Relaxed surfaces of RbSrBi (P4/nmm)

Miller indices refer to the conventional cell with roughly a = 5.8 Å, c = 8.9 Å. A slab's termination, or an adsorbate's site, needn't be the most stable one. Unless it was free, the lattice is the bulk crystal's, which may come from another functional.

A (001) slab (4 Bi, 4 Rb and 4 Sr atoms), relaxed in r2SCAN+rVV10:
12
Lattice="5.6883 0 0 0 5.6883 0 0 0 31.0315" pbc="T T F"
Rb 1.422 1.422 8.047
Bi 4.266 4.266 9.334
Sr 4.266 1.422 11.168
Sr 1.422 4.266 11.168
Bi 1.422 1.422 12.958
Rb 4.266 4.266 14.384
Rb 1.422 1.422 16.648
Bi 4.266 4.266 18.073
Sr 4.266 1.422 19.863
Sr 1.422 4.266 19.863
Bi 1.422 1.422 21.697
Rb 4.266 4.266 22.985

A (103) slab (10 Bi, 10 Rb and 10 Sr atoms), relaxed in r2SCAN+rVV10:
30
Lattice="5.6883 0 0 0 19.1537 0 0 0 28.1515" pbc="T T F"
Rb 4.266 18.093 8.04
Sr 1.422 5.064 8.073
Bi 1.422 1.778 8.15
Sr 4.266 2.729 9.589
Bi 4.266 6.125 9.592
Rb 1.422 8.619 10.124
Rb 4.266 13.075 10.589
Bi 1.422 15.953 10.647
Sr 1.422 0.152 10.997
Sr 4.266 16.814 12.28
Rb 1.422 4.036 12.354
Bi 4.266 1.003 12.58
Bi 1.422 10.936 12.971
Rb 4.266 7.478 13.129
Sr 1.422 14.282 13.549
Sr 4.266 11.653 14.602
Rb 1.422 18.457 15.022
Bi 4.266 14.999 15.18
Bi 1.422 5.778 15.571
Rb 4.266 2.745 15.797
Sr 1.422 9.121 15.871
Sr 4.266 6.629 17.154
Bi 4.266 9.982 17.504
Rb 1.422 12.86 17.562
Rb 4.266 17.316 18.028
Bi 1.422 0.656 18.559
Sr 1.422 4.053 18.563
Bi 4.266 5.003 20.001
Sr 4.266 1.717 20.078
Rb 1.422 7.842 20.111
